Relaxed structures: amorphous Si oxynitride with 36% N

A learned potential made each cell by melting and quenching, and set its density. DFT then relaxed only the atoms.

A cell of the glass (N18O33Si30), relaxed in r2SCAN:
81
Lattice="10.1408 0 0 0 10.1408 0 0 0 10.1408" pbc="T T T"
O 0.235 3.291 0.045
Si 1.803 3.966 0.028
Si 5.531 4.395 0.025
O 2.389 0.289 0.131
O 4.655 5.743 0.055
N 7.727 7.898 0.117
Si 7.923 6.165 0.302
N 1.983 5.653 0.439
Si 0.594 6.681 0.506
Si 3.449 6.618 0.575
O 2.772 2.913 0.785
O 9.055 0.035 1.147
Si 2.552 1.367 1.317
O 6.282 9.969 1.337
Si 7.747 9.162 1.419
O 5.333 3.657 1.471
O 7.878 5.672 1.807
O 1.098 1.481 2.008
O 0.131 6.865 2.069
O 3.842 0.845 2.161
O 3.707 6.923 2.161
Si 9.866 0.695 2.394
Si 5.295 0.184 2.621
N 8.021 8.65 2.952
O 8.848 1.753 3.081
Si 5.351 3.163 3.052
Si 7.394 5.409 3.332
N 6.009 1.56 3.444
O 0.442 9.767 3.418
Si 4.605 7.148 3.52
N 6.864 3.838 3.587
Si 0.069 6.28 3.579
N 5.118 8.851 3.554
O 1.446 5.449 3.732
N 6.247 6.607 3.677
Si 7.556 2.3 3.893
N 3.843 3.442 3.921
Si 6.753 8.261 3.878
O 8.877 5.518 4.073
Si 2.859 4.887 4.4
N 3.842 6.237 4.796
O 10.045 7.555 4.756
Si 0.693 9.089 4.815
O 2.225 8.939 5.279
O 8.243 2.371 5.404
Si 3.417 2.685 5.507
N 7.134 8.643 5.527
O 2.62 1.25 5.658
N 2.342 4.013 5.792
Si 8.719 8.207 5.981
N 9.798 9.552 6.082
Si 4.675 5.952 6.407
Si 2.903 9.952 6.408
O 4.592 2.42 6.586
N 5.812 4.789 6.566
O 4.503 9.737 6.602
Si 5.858 8.799 6.736
O 5.229 7.37 6.909
Si 8.432 2.621 6.961
Si 2.113 4.885 7.225
O 0.801 5.912 7.208
Si 5.619 3.405 7.408
N 8.613 7.252 7.435
O 3.381 5.818 7.463
Si 0.125 0.08 7.593
N 9.807 1.784 7.659
O 7.021 2.532 7.669
O 9.184 4.129 7.69
N 1.834 9.734 7.843
Si 9.518 5.893 7.97
O 6.732 9.208 8.049
N 1.798 3.751 8.443
Si 0.224 3.114 8.556
Si 8.041 8.464 8.675
O 9.252 9.549 8.659
O 5.06 3.437 8.969
Si 2.178 9.059 9.463
O 6.983 5.038 9.728
N 9.494 5.966 9.684
O 3.387 7.997 9.809
O 0.937 8.163 10.063

A cell of the glass (N18O31Si29), relaxed in r2SCAN:
78
Lattice="10.0147 0 0 0 10.0147 0 0 0 10.0147" pbc="T T T"
N 0.394 9.697 0.002
N 9.517 4.816 0.127
O 4.649 4.339 0.275
Si 6.165 1.051 0.561
Si 3.527 9.796 0.604
O 5.153 9.85 0.823
O 3.126 1.45 0.885
N 7.817 0.712 1.042
Si 6.619 6.56 0.991
O 1.262 3.32 1.423
O 7.879 7.443 1.424
O 6.873 5.023 1.544
Si 5.568 3.997 1.58
N 2.588 8.877 1.583
N 6.084 2.38 1.715
Si 9.892 4.113 1.703
O 5.207 6.985 1.692
Si 1.062 9.457 1.652
Si 2.103 2.056 2
O 8.768 3.084 2.215
Si 7.68 1.917 2.348
O 1.018 0.937 2.409
O 9.94 8.652 2.496
Si 8.503 8.047 2.783
N 4.72 4.65 2.971
O 0.158 5.075 3.007
Si 4.63 6.396 3.099
O 2.871 2.668 3.357
O 7.359 9.007 3.35
O 3.087 6.743 3.527
O 8.631 6.947 3.94
N 7.557 1.507 4.049
Si 3.854 3.705 4.067
Si 9.617 5.767 4.371
O 5.504 6.967 4.353
Si 6.934 9.968 4.544
O 5.406 9.525 4.926
Si 2.629 6.596 5.076
O 8.561 4.78 5.192
O 4.673 3.06 5.338
O 3.332 4.957 5.302
N 0.929 6.49 5.32
Si 5.177 8.035 5.566
Si 8.212 1.67 5.678
N 7.804 0.009 6.043
O 9.754 2.083 6.039
N 3.581 7.641 6.126
Si 4.534 4.269 6.438
Si 7.547 4.471 6.443
N 7.297 2.776 6.668
N 5.955 5.171 6.731
Si 0.437 7.021 6.944
O 8.973 7.667 6.864
N 6.237 7.907 6.964
Si 7.768 8.74 7.199
O 1.205 0.687 7.636
Si 0.196 1.928 7.621
O 8.379 5.039 7.702
O 3.785 3.995 7.825
O 0.669 5.659 7.75
N 1.504 8.024 7.768
Si 5.857 6.513 7.925
Si 3.221 7.891 7.91
Si 7.321 2.308 8.34
O 0.918 3.215 8.26
N 4.213 6.553 8.529
N 8.837 1.557 8.576
Si 1.491 9.488 8.674
O 7.975 9.137 8.767
N 3.211 9.326 8.936
O 6.131 1.379 8.962
Si 0.811 4.659 8.982
Si 3.72 5 9.147
O 7.172 3.587 9.327
Si 8.003 4.975 9.281
N 6.842 6.283 9.33
Si 8.805 0.226 9.697
O 2.215 5.057 9.684

A cell of the glass (N18O33Si30), relaxed in r2SCAN:
81
Lattice="10.1408 0 0 0 10.1408 0 0 0 10.1408" pbc="T T T"
N 3.069 4.78 0.047
O 7.25 7.174 0.1
O 1.759 9.519 0.626
O 6.437 4.768 0.707
N 7.409 9.779 0.729
Si 5.903 0.537 0.865
N 4.59 9.47 0.912
O 9.744 1.029 1.044
N 1.605 2.993 1.091
Si 6.713 6.387 1.401
Si 2.817 4.158 1.593
O 6.236 1.908 1.776
Si 8.82 10.011 1.762
Si 5.798 3.475 1.87
O 5.275 6.99 1.905
Si 0.566 1.935 2.006
O 4.212 3.415 1.968
O 9.906 8.765 1.956
Si 4.317 8.358 2.221
Si 1.357 9.25 2.187
O 7.949 6.187 2.416
N 2.544 7.992 2.644
O 9.534 2.824 2.785
O 2.448 5.2 2.763
O 6.336 4.273 3.13
N 1.251 0.582 3.213
N 8.458 0.351 3.392
Si 1.952 6.55 3.521
O 5.044 9.13 3.464
O 0.316 6.36 3.695
Si 8.802 6.408 3.82
Si 8.798 1.959 3.962
O 8.458 7.921 4.12
O 7.397 2.373 4.614
Si 6.339 4.944 4.603
O 5.35 6.255 4.622
Si 8.375 9.374 4.726
N 7.955 5.447 5.015
O 2.71 6.609 4.97
Si 5.35 9.533 5.016
Si 0.788 0.65 5.055
O 10.008 1.977 5.051
O 5.076 1.014 5.171
O 6.912 9.406 5.436
Si 4.187 6.817 5.625
Si 6.153 2.183 5.652
N 5.621 3.848 5.715
N 9.701 9.66 5.806
O 4.481 8.417 5.865
O 1.973 0.807 6.195
Si 8.323 5.129 6.719
N 8.97 3.667 7.032
O 4.291 5.884 6.976
N 6.721 1.731 7.174
Si 5.355 4.652 7.234
O 9.333 6.292 7.339
Si 9.569 9.742 7.581
Si 2.155 0.639 7.845
Si 8.28 2.395 7.759
N 6.849 5.258 7.845
O 9.252 1.132 7.986
N 1.003 9.538 8.236
O 4.859 3.464 8.268
O 3.559 10.099 8.34
O 8.452 8.822 8.402
O 2.074 2.113 8.606
Si 5.968 2.279 8.593
N 1.291 4.819 8.554
Si 10.033 5.793 8.733
O 5.808 8.758 8.8
N 7.43 2.871 9.277
Si 7.453 4.545 9.317
N 3.115 7.68 9.304
Si 4.272 8.983 9.341
Si 2.291 6.097 9.403
Si 1.915 3.499 9.48
Si 1.533 8.501 9.487
Si 7.274 8.644 9.517
O 5.355 1.241 9.641
N 0.761 6.994 9.624
O 8.892 5.138 9.721

A cell of the glass (N18O31Si29), relaxed in r2SCAN:
78
Lattice="10.0147 0 0 0 10.0147 0 0 0 10.0147" pbc="T T T"
N 6.396 0.815 -0.001
Si 2.903 2.91 0.111
Si 8.087 1.325 0.228
N 1.348 1.975 0.168
Si 0.807 7.618 0.256
N 6.768 8.117 0.253
Si 5.485 9.352 0.296
Si 7.239 4.006 0.568
Si 0.781 0.375 0.733
N 8.998 0.116 1.025
O 8.181 2.765 1.061
O 2.055 7.111 1.137
O 9.495 7.57 1.178
Si 4.7 4.972 1.311
Si 8.208 8.536 1.26
N 3.568 3.554 1.575
N 4.618 9.571 1.843
N 6.18 4.37 1.905
O 1.707 -0.001 2.018
O 4.17 6.208 2.224
Si 2.625 6.587 2.563
O 7.567 8.168 2.7
Si 3.038 9.394 2.723
O 5.776 1.973 3.133
O 1.965 5.174 3.056
Si 2.904 3.82 3.174
Si 5.179 0.476 3.29
Si 5.837 3.576 3.414
N 2.571 7.946 3.615
N 3.597 0.453 3.917
O 2.034 2.659 3.907
N 4.323 4.139 4.155
Si 7.577 8.793 4.178
O 6.238 9.697 4.241
O 8.943 9.667 4.196
O 7.064 3.915 4.407
Si 2.523 1.374 4.825
O 9.191 5.344 4.922
O 1.204 0.506 5.216
Si 8.396 3.977 5.266
Si 2.176 7.671 5.333
O 2.783 6.147 5.477
N 7.661 7.622 5.48
Si 9.915 9.601 5.494
Si 4.104 5.147 5.584
O 5.445 6.057 5.645
N 0.428 7.881 5.612
Si 9.144 6.742 5.837
O 3.402 1.857 6.096
N 8.779 2.827 6.277
Si 6.266 7.227 6.41
O 2.804 8.652 6.523
O 8.929 0.131 6.672
O 5.281 8.471 6.69
N 3.891 4.33 7.106
Si 8.234 1.551 7.202
O 8.953 6.011 7.282
Si 3.185 2.756 7.412
O 6.566 1.541 7.454
O 1.558 2.611 7.64
Si 3.969 8.316 7.644
O 6.557 6.696 7.901
O 3.486 6.82 8.08
Si 3.809 5.311 8.567
N 8.962 1.668 8.769
Si 0.407 2.587 8.816
Si 9.289 5.544 8.81
Si 5.753 1.947 8.853
N 4.002 2.186 8.874
O 9.956 4.113 8.97
O 0.48 6.599 9.095
O 4.392 9.064 9.064
O 6.423 3.35 9.318
O 2.681 4.419 9.387
Si 6.546 6.544 9.508
O 1.098 9.128 9.725
N 5.042 5.62 9.77
N 7.886 5.477 9.858

A cell of the glass (N18O33Si30), relaxed in r2SCAN:
81
Lattice="10.1408 0 0 0 10.1408 0 0 0 10.1408" pbc="T T T"
O 8.977 2.697 0.121
Si 3.918 9.217 0.057
Si 8.179 4.126 0.326
O 9.308 5.343 0.31
Si 5.281 1.755 0.43
O 5.406 8.741 0.47
O 6.634 0.907 0.617
Si 0.261 2.371 0.773
N 0.439 0.573 0.903
Si 6.821 9.47 0.862
O 4.302 5.972 0.966
Si 9.921 6.59 1.078
O 2.812 9.259 1.217
N 7.16 4.048 1.568
Si 1.701 0.005 1.986
N 4.956 2.36 2.026
O 6.57 6.663 2.118
O 0.42 3.245 2.162
N 9.103 7.589 2.206
N 0.835 6.058 2.37
Si 4.998 6.422 2.435
O 7.069 9.196 2.443
O 2.408 1.347 2.595
Si 6.146 3.526 2.665
Si 7.564 7.694 2.884
Si 0.94 4.496 3.081
Si 3.932 1.576 3.155
O 5.016 4.817 3.217
Si 0.358 7.527 3.209
N 1.151 9.084 3.189
O 2.523 4.385 3.321
N 4.395 7.481 3.499
O 4.425 0.123 3.587
O 6.749 3.281 4.166
Si 3.785 4.219 4.24
O 3.978 2.621 4.427
Si 4.324 8.845 4.411
O 0.317 4.357 4.589
N 7.709 7.408 4.555
N 0.34 7.563 4.93
Si 1.363 8.973 4.879
O 2.917 8.909 5.28
N 5.565 9.123 5.645
Si 7.067 2.979 5.722
O 3.796 4.969 5.669
Si 9.007 7.231 5.72
Si 6.657 7.86 5.835
O 6.804 1.406 5.901
O 0.692 10.058 5.894
O 8.641 3.216 6.08
Si 9.806 4.329 6.073
O 5.768 6.581 6.224
O 9.146 5.76 6.385
Si 5.84 0.347 6.627
Si 5.049 5.252 6.678
N 6.066 3.88 6.804
N 8.054 8.136 6.893
O 4.454 1.055 7.065
O 0.747 4.066 7.304
Si 0.902 9.75 7.464
O 1.316 8.128 7.602
O 6.678 10.049 7.97
O 2.078 0.51 8.085
O 3.03 2.99 8.11
Si 8.07 9.23 8.224
Si 3.433 1.387 8.268
N 4.86 5.352 8.421
N 9.662 9.925 8.4
Si 1.759 3.91 8.549
Si 6.049 4.061 8.524
O 7.509 4.448 9.01
O 2.213 5.627 9.017
Si 1.725 7.407 8.993
N 3.373 7.805 9.286
O 5.46 2.888 9.438
Si 3.951 6.205 9.552
N 4.073 0.772 9.753
O 1.302 3.158 9.891
N 8.091 8.959 9.982
N 0.509 7.787 10.139
Si 9.778 9.416 10.069

A cell of the glass (N18O31Si29), relaxed in r2SCAN:
78
Lattice="10.0147 0 0 0 10.0147 0 0 0 10.0147" pbc="T T T"
O 7.476 5.347 0.261
O 4.367 7.254 0.275
O 4.476 1.872 1.034
Si 2.127 4.745 0.968
O 0.977 3.645 1.149
Si 8.586 8.186 1.239
O 5.286 9.575 1.304
Si 9.527 2.885 1.406
O 0.191 8.39 1.359
O 1.622 6.189 1.499
Si 4.465 8.197 1.542
O 3.329 4.2 1.935
Si 7.693 5.387 1.885
O 7.896 9.429 2.012
O 8.274 6.872 2.139
Si 1.391 7.637 2.147
Si 5.225 0.976 2.162
N 2.85 8.552 2.215
N 8.511 3.975 2.329
N 9.608 1.518 2.731
N 6.689 1.793 2.688
Si 8.057 0.747 2.93
N 6.413 5.088 3.076
N 5.055 7.716 3.111
Si 7.193 3.453 3.309
Si 3.495 4.054 3.528
N 4.32 0.468 3.637
Si 3.778 8.853 3.627
O 0.924 7.284 3.699
Si 5.36 6.225 3.915
O 4.656 3.007 4.036
O 3.9 5.494 4.083
O 2.175 3.569 4.307
Si 9.965 0.978 4.401
N 8.318 0.473 4.662
O 0.914 9.643 4.748
O 7.703 3.282 4.841
Si 4.554 1.621 4.916
O 3.042 8.124 5.002
Si 1.251 8.065 5.051
N 0.315 2.238 5.525
N 5.49 6.744 5.61
O 5.93 1.319 5.702
Si 1.861 2.941 5.783
Si 8.853 3.09 5.997
Si 7.415 0.756 6.124
N 3.227 1.775 6.079
O 9.334 4.646 6.229
Si 4.319 7.851 6.23
O 4.519 9.427 6.405
N 0.924 7.22 6.545
N 1.798 4.259 7.014
O 7.425 9.358 7.012
N 8.088 2.041 7.146
Si 0.425 5.477 7.078
Si 3.475 0.437 7.188
Si 5.42 5.917 7.154
O 4.617 4.515 7.331
O 2.099 9.608 7.278
N 4.138 7.028 7.685
Si 1.127 8.438 7.846
O 6.875 5.983 7.858
Si 3.165 4.228 8.108
O 9.774 9.18 8.159
O 9.539 5.861 8.428
Si 8.172 9.184 8.476
O 4.22 0.583 8.617
Si 7.774 2.011 8.929
O 3.427 2.855 8.888
Si 8.011 6.215 9.024
O 6.144 2.449 9.06
Si 3.267 6.874 9.149
O 1.945 7.823 9.106
O 7.646 0.409 9.308
Si 4.662 1.946 9.431
N 2.777 5.262 9.416
N 8.033 7.856 9.596
N 8.89 2.62 9.935
